Relaxed structures from a DFT study of the reaction O-SiMe2(NMe2)* + H2O → O-SiMe2(OH)* + HNMe2 (co-reactant's ligand exchange; following O-H* + SiMe2(NMe2)2 → O-SiMe2(NMe2)* + HNMe2; the grafted Si is bonded to one O of the surface) on hydroxylated monoclinic HfO2(-111), with 2.3 terminal OH and 2.3 bridging OH per nm²

They can include metastable forms and reference structures, such as a clean host or a free molecule. Learned potentials proposed many of the starting structures, and made any amorphous part.

A slab (C4H23Hf36NO78Si), relaxed in r2SCAN+rVV10 with the first 45 atoms held:
143
Lattice="11.8704 0 0 -4.9449 11.0328 0 0 0 27.5" pbc="T T F"
H 5.751 0.775 6.004
H 0.148 4.439 6
H 6.411 8.122 6.001
O 6.536 0.742 6.556
O 0.933 4.409 6.553
O 7.196 8.091 6.554
H 7.313 2.317 6.789
H 1.708 5.995 6.787
H -3.897 9.674 6.787
O 7.827 3.063 7.194
O 2.221 6.74 7.193
O -3.384 10.418 7.194
O 10.59 0.437 7.717
O 4.985 4.115 7.717
O -0.62 7.793 7.717
O 4.18 0.523 7.891
O -1.425 4.201 7.891
O 4.84 7.878 7.891
O 1.743 1.992 8.309
Hf 9.5 2.307 8.263
O 8.008 5.67 8.308
Hf 3.895 5.984 8.263
O 2.403 9.348 8.307
Hf -1.71 9.662 8.263
Hf 6.26 0.164 8.485
O 8.253 0.694 8.528
Hf 3.756 2.563 8.468
Hf 0.655 3.841 8.484
O 2.648 4.372 8.528
Hf -1.849 6.241 8.467
Hf 6.92 7.519 8.484
O -2.957 8.05 8.527
Hf 4.416 9.918 8.467
Hf 0.508 0.409 8.787
Hf 6.774 4.087 8.787
Hf 1.168 7.764 8.787
O 5.817 2.115 9.188
O 0.213 5.793 9.187
O 6.478 9.47 9.187
O -0.555 2.245 9.378
O 5.71 5.923 9.378
O 0.105 9.6 9.378
O 8.502 3.201 9.728
O 2.897 6.879 9.728
O -2.708 10.556 9.728
O 3.702 2.771 10.432
O -1.903 6.459 10.436
O 4.36 10.12 10.431
O 6.615 0.144 10.785
O 1.011 3.833 10.786
O 7.275 7.502 10.793
O 0.202 0.298 10.94
O 6.473 3.984 10.945
O 0.865 7.654 10.938
Hf 5.494 1.976 11.292
Hf -0.117 5.66 11.293
Hf 6.158 9.327 11.29
Hf -0.265 2.279 11.54
Hf 0.389 9.632 11.544
O 4.224 0.413 11.607
O -1.384 4.093 11.592
Hf 5.998 5.965 11.587
O 4.885 7.764 11.604
O 9.631 1.674 11.692
Hf 8.512 3.497 11.745
O 4.027 5.359 11.699
O -1.585 9.038 11.684
Hf 2.915 7.172 11.754
Hf -2.701 10.848 11.751
Hf 8.361 0.113 11.977
Hf 2.757 3.795 11.978
Hf -2.853 7.482 12.001
O 1.776 1.793 12.346
O 8.043 5.478 12.352
O 2.426 9.141 12.355
O 7.237 1.952 12.495
O 1.635 5.638 12.512
O -3.978 9.306 12.503
O 4.552 2.996 12.84
O -1.059 6.681 12.848
O 5.191 10.304 12.849
O -0.262 2.582 13.555
O 6.012 6.271 13.629
O 0.386 9.908 13.576
O 8.812 3.525 13.909
O 3.23 7.206 13.948
O -2.386 10.88 13.925
O 2.436 3.661 14.068
O -3.177 7.35 14.117
O 3.079 11.027 14.066
Hf 1.475 1.693 14.497
Hf 7.754 5.355 14.488
Hf 2.124 9.036 14.497
O 0.004 5.067 14.736
O 0.212 0.132 14.833
O 5.602 1.386 14.754
Hf 7.595 1.928 14.786
Hf 4.501 3.208 14.798
Hf 1.996 5.599 14.787
Hf -1.103 6.879 14.81
Hf -3.592 9.326 14.838
Hf 5.155 10.584 14.796
O 6.292 8.764 14.948
Hf -1.248 3.47 15.028
O 6.514 3.759 14.974
O 0.922 7.439 15.015
Hf -0.595 10.824 15.046
Hf 4.982 7.187 15.16
O 9.665 1.565 15.397
O 4.054 5.231 15.429
O -1.496 8.884 15.375
O 3.892 9.061 15.543
O 3.27 1.675 15.569
O -2.326 5.32 15.58
O 0.409 2.691 16.087
O 6.779 6.253 16.114
O 1.086 10.068 16.113
H 0.926 3.461 16.469
H 1.603 10.819 16.499
O 7.329 1.383 16.742
O 1.677 4.916 16.702
O -3.599 9.566 16.828
H 8.154 1.314 17.231
H 2.489 4.756 17.187
H -2.773 9.309 17.244
N 5.021 7.317 17.629
H 6.347 8.991 17.575
H 4.844 4.18 17.664
Si 6.373 6.134 17.69
H 4.621 9.374 17.825
H 6.514 3.691 17.931
H 2.946 7.6 17.904
C 5.426 8.676 18.065
C 5.766 4.449 18.183
H 3.508 5.941 18.157
C 3.758 6.985 18.304
H 8.094 7.679 18.536
H 8.604 5.99 18.655
C 7.76 6.673 18.79
H 5.584 8.693 19.15
H 5.578 4.389 19.258
H 3.829 7.174 19.381
H 7.48 6.652 19.846

A slab (C4H23Hf36NO78Si), relaxed in r2SCAN+rVV10 with the first 45 atoms held:
143
Lattice="11.8704 0 0 -4.9449 11.0328 0 0 0 27.5" pbc="T T F"
H 5.751 0.775 6.004
H 0.148 4.439 6
H 6.411 8.122 6.001
O 6.536 0.742 6.556
O 0.933 4.409 6.553
O 7.196 8.091 6.554
H 7.313 2.317 6.789
H 1.708 5.995 6.787
H -3.897 9.674 6.787
O 7.827 3.063 7.194
O 2.221 6.74 7.193
O -3.384 10.418 7.194
O 10.59 0.437 7.717
O 4.985 4.115 7.717
O -0.62 7.793 7.717
O 4.18 0.523 7.891
O -1.425 4.201 7.891
O 4.84 7.878 7.891
O 1.743 1.992 8.309
Hf 9.5 2.307 8.263
O 8.008 5.67 8.308
Hf 3.895 5.984 8.263
O 2.403 9.348 8.307
Hf -1.71 9.662 8.263
Hf 6.26 0.164 8.485
O 8.253 0.694 8.528
Hf 3.756 2.563 8.468
Hf 0.655 3.841 8.484
O 2.648 4.372 8.528
Hf -1.849 6.241 8.467
Hf 6.92 7.519 8.484
O -2.957 8.05 8.527
Hf 4.416 9.918 8.467
Hf 0.508 0.409 8.787
Hf 6.774 4.087 8.787
Hf 1.168 7.764 8.787
O 5.817 2.115 9.188
O 0.213 5.793 9.187
O 6.478 9.47 9.187
O -0.555 2.245 9.378
O 5.71 5.923 9.378
O 0.105 9.6 9.378
O 8.502 3.201 9.728
O 2.897 6.879 9.728
O -2.708 10.556 9.728
O 3.702 2.769 10.434
O -1.908 6.451 10.433
O 4.363 10.123 10.433
O 6.612 0.15 10.795
O 1.011 3.827 10.784
O 7.277 7.505 10.79
O 0.206 0.299 10.94
O 6.471 3.976 10.939
O 0.864 7.658 10.946
Hf 5.492 1.974 11.296
Hf -0.112 5.655 11.288
Hf 6.155 9.332 11.291
Hf -0.267 2.278 11.539
Hf 5.997 5.955 11.546
O 4.222 0.413 11.605
O -1.385 4.09 11.597
O 4.887 7.766 11.607
Hf 0.385 9.64 11.595
O 9.627 1.676 11.686
Hf 8.512 3.491 11.747
O 4.026 5.358 11.681
Hf 2.905 7.175 11.747
O -1.588 9.035 11.694
Hf -2.69 10.852 11.755
Hf 8.359 0.116 11.983
Hf 2.76 3.799 11.98
Hf -2.852 7.472 11.991
O 1.777 1.796 12.347
O 2.434 9.152 12.348
O 8.035 5.466 12.353
O 7.23 1.952 12.513
O 1.632 5.631 12.5
O -3.97 9.314 12.511
O -1.068 6.666 12.834
O 5.203 10.323 12.847
O 4.554 2.993 12.851
O -0.271 2.57 13.558
O 5.998 6.231 13.583
O 0.382 9.915 13.622
O 8.802 3.523 13.916
O 3.214 7.196 13.909
O -2.374 10.902 13.956
O 2.438 3.673 14.073
O -3.211 7.322 14.098
O 3.102 11.028 14.076
Hf 1.48 1.699 14.485
Hf 7.749 5.35 14.496
Hf 2.123 9.044 14.487
O 0.006 5.061 14.741
O 5.582 1.397 14.832
Hf 7.583 1.925 14.8
Hf 4.496 3.21 14.813
Hf 1.995 5.61 14.799
Hf -1.102 6.871 14.789
O 6.297 8.751 14.84
Hf -3.583 9.314 14.778
Hf 5.164 10.569 14.801
O 0.226 0.134 14.887
Hf -1.256 3.468 15.028
O 6.508 3.776 14.995
Hf 5.002 7.157 15.034
O 0.919 7.443 15.011
Hf -0.626 10.816 15.223
O -1.51 8.847 15.267
O 9.671 1.572 15.409
O 4.066 5.26 15.423
O 3.239 1.701 15.596
O -2.342 5.329 15.577
O 3.935 9.012 15.555
O 0.425 2.734 16.082
O 6.678 6.352 16.131
O 1.216 10.102 16.062
H 0.941 3.495 16.467
H 1.731 10.858 16.454
H 7.198 7.005 16.618
O 1.71 5.002 16.732
O 7.363 1.35 16.758
O -3.668 9.34 16.787
H 8.2 1.306 17.228
H 2.517 4.948 17.25
H 1.198 1.434 17.684
H -0.827 8.345 17.672
N -1.227 10.429 17.654
H 0.589 9.359 17.929
Si -2.989 10.1 18.038
H 5.289 0.746 18.114
H 3.673 1.475 18.051
C -0.465 9.251 18.159
C 4.233 0.595 18.36
C 1.121 0.669 18.453
H 0.054 0.466 18.59
H -0.591 9.147 19.24
H 4.155 0.484 19.449
H 1.499 1.078 19.393
H -2.76 7.988 19.368
C -3.129 9 19.54
H 7.679 8.927 19.789
H -2.619 9.405 20.418

A slab (C4H23Hf36NO78Si), relaxed in r2SCAN+rVV10 with the first 45 atoms held:
143
Lattice="11.8704 0 0 -4.9449 11.0328 0 0 0 27.5" pbc="T T F"
H 5.751 0.775 6.004
H 0.148 4.439 6
H 6.411 8.122 6.001
O 6.536 0.742 6.556
O 0.933 4.409 6.553
O 7.196 8.091 6.554
H 7.313 2.317 6.789
H 1.708 5.995 6.787
H -3.897 9.674 6.787
O 7.827 3.063 7.194
O 2.221 6.74 7.193
O -3.384 10.418 7.194
O 10.59 0.437 7.717
O 4.985 4.115 7.717
O -0.62 7.793 7.717
O 4.18 0.523 7.891
O -1.425 4.201 7.891
O 4.84 7.878 7.891
O 1.743 1.992 8.309
Hf 9.5 2.307 8.263
O 8.008 5.67 8.308
Hf 3.895 5.984 8.263
O 2.403 9.348 8.307
Hf -1.71 9.662 8.263
Hf 6.26 0.164 8.485
O 8.253 0.694 8.528
Hf 3.756 2.563 8.468
Hf 0.655 3.841 8.484
O 2.648 4.372 8.528
Hf -1.849 6.241 8.467
Hf 6.92 7.519 8.484
O -2.957 8.05 8.527
Hf 4.416 9.918 8.467
Hf 0.508 0.409 8.787
Hf 6.774 4.087 8.787
Hf 1.168 7.764 8.787
O 5.817 2.115 9.188
O 0.213 5.793 9.187
O 6.478 9.47 9.187
O -0.555 2.245 9.378
O 5.71 5.923 9.378
O 0.105 9.6 9.378
O 8.502 3.201 9.728
O 2.897 6.879 9.728
O -2.708 10.556 9.728
O 3.708 2.783 10.426
O -1.907 6.454 10.432
O 4.367 10.13 10.442
O 6.624 0.138 10.799
O 1.009 3.839 10.774
O 7.281 7.527 10.809
O 0.199 0.291 10.946
O 6.468 3.98 10.944
O 0.864 7.662 10.945
Hf 5.502 1.974 11.287
Hf -0.111 5.655 11.281
Hf 6.153 9.336 11.296
Hf -0.272 2.285 11.534
O 4.223 0.414 11.555
O -1.39 4.085 11.581
Hf 5.997 5.971 11.58
O 4.882 7.769 11.582
Hf 0.376 9.641 11.594
O 9.63 1.66 11.706
Hf 8.508 3.482 11.75
O 4.037 5.365 11.713
O -1.598 9.038 11.691
Hf -2.689 10.872 11.734
Hf 2.91 7.181 11.759
Hf 8.351 0.107 12.005
Hf 2.76 3.807 11.96
Hf -2.846 7.47 11.999
O 1.771 1.822 12.309
O 8.031 5.463 12.337
O 2.415 9.145 12.377
O 7.226 1.944 12.512
O 1.635 5.643 12.498
O -3.97 9.326 12.573
O 4.546 2.968 12.833
O -1.067 6.647 12.828
O 5.188 10.264 12.884
O -0.255 2.591 13.548
O 6.023 6.329 13.622
O 0.364 9.942 13.627
O -2.329 10.952 13.839
O 8.815 3.515 13.912
O 3.235 7.207 13.946
O 2.45 3.691 14.046
O -3.204 7.317 14.093
O 3.065 11.026 14.102
Hf 1.493 1.725 14.457
Hf 7.766 5.351 14.471
Hf 2.093 9.044 14.504
O 0.023 5.032 14.735
Hf -3.519 9.374 14.735
O 0.245 0.142 14.807
Hf 7.587 1.921 14.827
Hf 4.506 3.223 14.784
Hf 2.006 5.607 14.792
Hf -1.1 6.828 14.783
Hf 5.174 10.59 14.825
O 5.57 1.384 14.896
O 6.507 3.767 14.934
Hf -1.25 3.448 15.037
O 0.92 7.422 15.011
Hf 5.005 7.192 15.165
O -1.499 8.789 15.189
O 6.405 8.804 15.163
Hf -0.719 10.822 15.189
O 9.688 1.538 15.36
O 4.077 5.263 15.459
O 3.917 9.045 15.523
O 3.241 1.764 15.575
O -2.326 5.294 15.58
O 0.422 2.667 16.091
O 6.797 6.239 16.095
O 1.057 10.025 16.164
H 0.94 3.435 16.469
O -2.622 10.408 16.452
H 1.61 10.72 16.565
O 1.695 4.92 16.706
H 1.878 0.138 16.84
O 7.477 1.615 16.827
H 2.512 4.791 17.191
H 6.639 1.821 17.25
H 6.25 9.174 17.619
Si 6.547 6.31 17.698
N 5.111 7.387 17.666
H 5.287 4.197 17.86
H 3.016 7.469 17.935
H 4.509 9.396 17.879
H 3.733 5.863 18.136
H -3.556 8.013 18.102
C 5.371 8.77 18.118
H 6.992 3.983 18.266
C 3.88 6.921 18.323
C 6.128 4.642 18.397
H 8.837 6.378 18.5
C 7.996 7.075 18.564
H 5.535 8.799 19.201
H 3.925 7.08 19.407
H 5.882 4.673 19.46
H 7.803 7.266 19.622

A slab (C4H23Hf36NO78Si), relaxed in r2SCAN+rVV10 with the first 45 atoms held:
143
Lattice="11.8704 0 0 -4.9449 11.0328 0 0 0 27.5" pbc="T T F"
H 5.751 0.775 6.004
H 0.148 4.439 6
H 6.411 8.122 6.001
O 6.536 0.742 6.556
O 0.933 4.409 6.553
O 7.196 8.091 6.554
H 7.313 2.317 6.789
H 1.708 5.995 6.787
H -3.897 9.674 6.787
O 7.827 3.063 7.194
O 2.221 6.74 7.193
O -3.384 10.418 7.194
O 10.59 0.437 7.717
O 4.985 4.115 7.717
O -0.62 7.793 7.717
O 4.18 0.523 7.891
O -1.425 4.201 7.891
O 4.84 7.878 7.891
O 1.743 1.992 8.309
Hf 9.5 2.307 8.263
O 8.008 5.67 8.308
Hf 3.895 5.984 8.263
O 2.403 9.348 8.307
Hf -1.71 9.662 8.263
Hf 6.26 0.164 8.485
O 8.253 0.694 8.528
Hf 3.756 2.563 8.468
Hf 0.655 3.841 8.484
O 2.648 4.372 8.528
Hf -1.849 6.241 8.467
Hf 6.92 7.519 8.484
O -2.957 8.05 8.527
Hf 4.416 9.918 8.467
Hf 0.508 0.409 8.787
Hf 6.774 4.087 8.787
Hf 1.168 7.764 8.787
O 5.817 2.116 9.188
O 0.213 5.793 9.187
O 6.478 9.47 9.187
O -0.556 2.245 9.378
O 5.71 5.923 9.378
O 0.104 9.6 9.378
O 8.502 3.201 9.728
O 2.897 6.879 9.728
O -2.708 10.556 9.728
O 3.7 2.767 10.432
O -1.908 6.447 10.433
O 4.363 10.122 10.436
O 6.614 0.148 10.792
O 1.007 3.827 10.782
O 7.277 7.505 10.792
O 0.206 0.296 10.94
O 6.47 3.975 10.937
O 0.863 7.66 10.945
Hf 5.495 1.974 11.292
Hf -0.113 5.655 11.291
Hf 6.153 9.333 11.294
Hf -0.269 2.277 11.539
Hf 5.998 5.954 11.545
O 4.22 0.415 11.603
O -1.382 4.087 11.608
O 4.888 7.768 11.614
Hf 0.387 9.641 11.59
O 9.626 1.674 11.677
O 4.023 5.362 11.675
Hf 2.904 7.178 11.749
O -1.587 9.035 11.697
Hf 8.511 3.486 11.751
Hf -2.69 10.853 11.752
Hf 8.358 0.115 11.989
Hf 2.757 3.803 11.973
Hf -2.848 7.466 11.992
O 1.77 1.799 12.344
O 8.033 5.461 12.352
O 2.435 9.153 12.354
O 7.23 1.946 12.511
O 1.63 5.635 12.494
O -3.969 9.309 12.517
O 4.558 3.005 12.839
O -1.067 6.659 12.842
O 5.215 10.344 12.855
O -0.283 2.535 13.57
O 5.988 6.216 13.581
O 0.398 9.944 13.61
O 8.803 3.508 13.917
O 3.209 7.2 13.913
O -2.4 10.913 13.946
O 2.428 3.681 14.06
O -3.209 7.308 14.092
O 3.1 11.022 14.087
Hf 1.472 1.698 14.487
Hf 7.744 5.345 14.498
Hf 2.115 9.047 14.497
O 0.001 5.052 14.748
O 5.593 1.397 14.817
Hf 7.584 1.916 14.818
Hf 4.505 3.23 14.793
Hf 1.988 5.608 14.797
Hf -1.108 6.867 14.803
O 6.283 8.748 14.811
Hf -3.594 9.292 14.766
Hf 5.163 10.565 14.815
O 0.249 0.102 14.995
Hf -1.261 3.456 15.037
O 6.516 3.774 15.011
Hf 5.001 7.151 15.033
O 0.91 7.441 14.984
O -1.505 8.88 15.204
Hf -0.639 10.846 15.179
O 9.671 1.564 15.426
O 4.064 5.258 15.419
O 3.261 1.733 15.531
O -2.349 5.307 15.571
O 3.928 9.017 15.564
O 0.423 2.712 16.102
O 6.689 6.378 16.119
O 1.129 10.043 16.104
H 0.937 3.47 16.488
H 7.214 7.088 16.53
H 1.648 10.784 16.51
O 1.711 5.016 16.733
O 7.341 1.327 16.762
O -3.624 8.888 16.768
H -0.24 7.855 17.219
H 8.164 1.287 17.256
H 2.519 4.976 17.252
H 1.49 0.549 17.374
H -1.602 6.7 17.444
N -1.57 10.599 17.579
H 2.837 1.611 17.784
C -1.131 7.625 17.808
Si -2.403 9.003 17.833
C 2.405 0.628 17.962
H 5.077 0.642 18.258
H 0.292 9.92 18.35
C -0.402 10.747 18.483
H -0.789 7.384 18.819
H 2.147 0.543 19.023
C -3.164 8.982 19.539
H -0.726 10.788 19.53
H -4.024 9.648 19.621
H -3.519 7.967 19.736
H -2.455 9.232 20.332

A slab (C4H25Hf36NO79Si), relaxed in r2SCAN+rVV10 with the first 45 atoms held:
146
Lattice="11.8704 0 0 -4.9449 11.0328 0 0 0 30" pbc="T T F"
H 5.751 0.775 6.004
H 0.148 4.439 6
H 6.411 8.122 6.001
O 6.536 0.742 6.556
O 0.933 4.409 6.553
O 7.196 8.091 6.554
H 7.313 2.317 6.789
H 1.708 5.995 6.787
H -3.897 9.674 6.787
O 7.827 3.063 7.194
O 2.221 6.74 7.193
O -3.384 10.418 7.194
O 10.59 0.437 7.717
O 4.985 4.115 7.717
O -0.62 7.793 7.717
O 4.18 0.523 7.891
O -1.425 4.201 7.891
O 4.84 7.878 7.891
O 1.743 1.992 8.309
Hf 9.5 2.307 8.263
O 8.008 5.67 8.308
Hf 3.895 5.984 8.263
O 2.403 9.348 8.307
Hf -1.71 9.662 8.263
Hf 6.26 0.164 8.485
O 8.253 0.694 8.528
Hf 3.756 2.563 8.468
Hf 0.655 3.841 8.484
O 2.648 4.372 8.528
Hf -1.849 6.241 8.467
Hf 6.92 7.519 8.484
O -2.957 8.05 8.527
Hf 4.416 9.918 8.467
Hf 0.508 0.409 8.787
Hf 6.774 4.087 8.787
Hf 1.168 7.764 8.787
O 5.817 2.116 9.188
O 0.213 5.793 9.187
O 6.478 9.47 9.187
O -0.556 2.245 9.378
O 5.71 5.923 9.378
O 0.104 9.6 9.378
O 8.502 3.201 9.728
O 2.897 6.879 9.728
O -2.708 10.556 9.728
O 3.697 2.77 10.43
O -1.902 6.45 10.434
O 4.364 10.122 10.433
O 6.613 0.15 10.786
O 1.012 3.832 10.787
O 7.277 7.504 10.799
O 0.204 0.295 10.938
O 6.466 3.98 10.941
O 0.864 7.657 10.947
Hf 5.495 1.974 11.286
Hf -0.109 5.655 11.285
Hf 6.155 9.331 11.292
Hf -0.27 2.278 11.537
O 4.217 0.411 11.59
O -1.379 4.086 11.596
Hf 5.992 5.959 11.583
O 4.886 7.768 11.605
Hf 0.387 9.642 11.584
O 9.631 1.679 11.679
Hf 8.508 3.493 11.748
O 4.016 5.362 11.692
Hf 2.912 7.184 11.749
O -1.583 9.025 11.706
Hf -2.69 10.843 11.749
Hf 8.361 0.125 11.975
Hf 2.757 3.797 11.977
Hf -2.852 7.46 11.992
O 1.767 1.786 12.337
O 8.038 5.465 12.347
O 2.436 9.159 12.341
O 7.229 1.957 12.5
O 1.632 5.645 12.516
O -3.974 9.307 12.522
O 4.541 2.983 12.83
O -1.069 6.619 12.849
O 5.219 10.343 12.847
O -0.272 2.563 13.573
O 5.992 6.226 13.613
O 0.399 9.96 13.602
O 8.817 3.508 13.908
O 3.239 7.241 13.941
O -2.395 10.9 13.942
O 8.051 0.019 14.059
O 2.385 3.656 14.064
O -3.199 7.317 14.088
Hf 1.486 1.683 14.47
Hf 7.73 5.35 14.492
Hf 2.122 9.072 14.477
O 5.607 1.375 14.823
Hf 7.588 1.921 14.816
Hf 4.508 3.21 14.781
Hf 2.039 5.627 14.755
Hf -1.097 6.871 14.797
Hf -3.598 9.282 14.775
Hf 5.169 10.593 14.802
O 0.046 5.064 14.902
O 0.913 7.461 14.92
O 6.272 8.756 14.863
O 0.256 0.104 14.987
Hf -1.265 3.466 15.036
O 6.523 3.757 14.998
Hf 4.99 7.172 15.154
O -1.5 8.876 15.22
Hf -0.634 10.84 15.178
O 4.07 5.177 15.272
O 9.682 1.586 15.439
O 3.258 1.714 15.531
O -2.341 5.31 15.558
O 3.913 9.12 15.563
O 0.423 2.667 16.129
O 6.746 6.349 16.11
O 1.132 10.03 16.11
H 1.653 10.78 16.501
H 0.966 3.345 16.556
H 7.251 7.028 16.587
O 7.357 1.304 16.757
O 2.003 5.518 16.836
O -3.601 8.899 16.786
H 8.189 1.265 17.237
H 3.292 6.381 17.212
O 4.061 7.048 17.2
H -0.215 7.901 17.202
H 1.192 5.815 17.259
H 1.515 0.55 17.391
H -1.557 6.714 17.442
H 3.676 7.921 17.353
N -1.545 10.604 17.598
H 2.862 1.614 17.802
C -1.087 7.639 17.809
Si -2.376 9.011 17.842
C 2.429 0.632 17.98
H 5.1 0.654 18.268
H 0.322 9.934 18.363
C -0.375 10.758 18.498
H -0.736 7.408 18.819
H 2.171 0.547 19.041
H -0.694 10.8 19.546
C -3.121 8.968 19.556
H -3.985 9.627 19.647
H -3.469 7.949 19.75
H -2.408 9.22 20.344

A slab (C4H25Hf36NO79Si), relaxed in r2SCAN+rVV10 with the first 45 atoms held:
146
Lattice="11.8704 0 0 -4.9449 11.0328 0 0 0 30" pbc="T T F"
H 5.751 0.775 6.004
H 0.148 4.439 6
H 6.411 8.122 6.001
O 6.536 0.742 6.556
O 0.933 4.409 6.553
O 7.196 8.091 6.554
H 7.313 2.317 6.789
H 1.708 5.995 6.787
H -3.897 9.674 6.787
O 7.827 3.063 7.194
O 2.221 6.74 7.193
O -3.384 10.418 7.194
O 10.59 0.437 7.717
O 4.985 4.115 7.717
O -0.62 7.793 7.717
O 4.18 0.523 7.891
O -1.425 4.201 7.891
O 4.84 7.878 7.891
O 1.743 1.992 8.309
Hf 9.5 2.307 8.263
O 8.008 5.67 8.308
Hf 3.895 5.984 8.263
O 2.403 9.348 8.307
Hf -1.71 9.662 8.263
Hf 6.26 0.164 8.485
O 8.253 0.694 8.528
Hf 3.756 2.563 8.468
Hf 0.655 3.841 8.484
O 2.648 4.372 8.528
Hf -1.849 6.241 8.467
Hf 6.92 7.519 8.484
O -2.957 8.05 8.527
Hf 4.416 9.918 8.467
Hf 0.508 0.409 8.787
Hf 6.774 4.087 8.787
Hf 1.168 7.764 8.787
O 5.817 2.116 9.188
O 0.213 5.793 9.187
O 6.478 9.47 9.187
O -0.556 2.245 9.378
O 5.71 5.923 9.378
O 0.104 9.6 9.378
O 8.502 3.201 9.728
O 2.897 6.879 9.728
O -2.708 10.556 9.728
O 3.703 2.782 10.434
O -1.9 6.457 10.432
O 4.366 10.14 10.435
O 6.615 0.154 10.797
O 1.019 3.827 10.793
O 7.28 7.512 10.783
O 0.205 0.299 10.942
O 6.47 3.977 10.943
O 0.865 7.66 10.947
Hf 5.482 1.984 11.311
Hf -0.104 5.653 11.29
Hf 6.152 9.334 11.29
Hf -0.266 2.284 11.543
Hf 6 5.961 11.539
O 4.212 0.408 11.575
O -1.381 4.09 11.585
O 4.877 7.771 11.571
Hf 0.387 9.651 11.58
O 9.63 1.676 11.687
Hf 8.514 3.492 11.743
O 4.034 5.358 11.712
Hf 2.904 7.174 11.742
O -1.583 9.037 11.706
Hf -2.695 10.851 11.753
Hf 8.358 0.121 11.99
Hf 2.778 3.785 12.004
Hf -2.847 7.474 11.983
O 8.046 5.474 12.333
O 2.433 9.159 12.34
O 1.764 1.795 12.353
O 7.241 1.949 12.514
O 1.634 5.632 12.511
O -3.978 9.308 12.518
O -1.063 6.657 12.842
O 4.518 2.918 12.873
O 5.201 10.321 12.865
O -0.283 2.564 13.576
O 6.031 6.336 13.551
O 0.42 10 13.609
O 8.857 3.529 13.898
O 3.205 7.23 13.896
O -2.389 10.89 13.936
O 8.031 0.001 14.107
O 2.434 3.683 14.101
O -3.192 7.332 14.09
Hf 1.471 1.694 14.482
Hf 7.757 5.365 14.458
Hf 2.138 9.059 14.466
O 6.484 3.821 14.668
Hf 7.612 1.981 14.774
O 0.003 5.061 14.773
Hf 1.993 5.621 14.796
Hf -1.104 6.873 14.797
Hf -3.582 9.299 14.784
Hf 5.166 10.57 14.821
Hf 4.493 3.236 14.893
O 6.302 8.762 14.882
O 0.252 0.111 14.976
O 5.654 1.397 14.979
Hf 5 7.177 15.01
O 0.922 7.452 15.005
Hf -1.255 3.467 15.059
O -1.491 8.881 15.249
Hf -0.634 10.858 15.175
O 9.663 1.533 15.409
O 4.063 5.315 15.399
O 3.244 1.677 15.51
O -2.348 5.331 15.568
O 3.924 9.016 15.562
O 0.426 2.705 16.114
O 6.649 6.306 16.128
O 1.119 9.984 16.122
H 0.945 3.464 16.492
H 7.178 6.989 16.573
O 1.731 5.014 16.737
O 7.531 2.479 16.774
O -3.613 8.963 16.8
H 0.973 9.317 16.798
H 6.106 2.992 17.116
O 5.176 3.408 17.073
H 5.347 4.359 17.131
H 2.543 4.932 17.245
H -0.323 7.728 17.294
H 1.568 0.635 17.39
H 8.17 2.078 17.367
H -1.744 6.717 17.613
N -1.528 10.627 17.637
H 2.948 1.659 17.798
C -1.211 7.625 17.924
Si -2.418 9.064 17.886
C 2.477 0.697 17.987
H 5.181 0.595 18.267
H 0.257 9.879 18.542
C -0.374 10.767 18.554
H -0.857 7.426 18.939
H 2.203 0.635 19.046
C -3.205 9.092 19.583
H -4.057 9.771 19.63
H -0.716 10.918 19.585
H -3.575 8.088 19.807
H -2.505 9.36 20.378
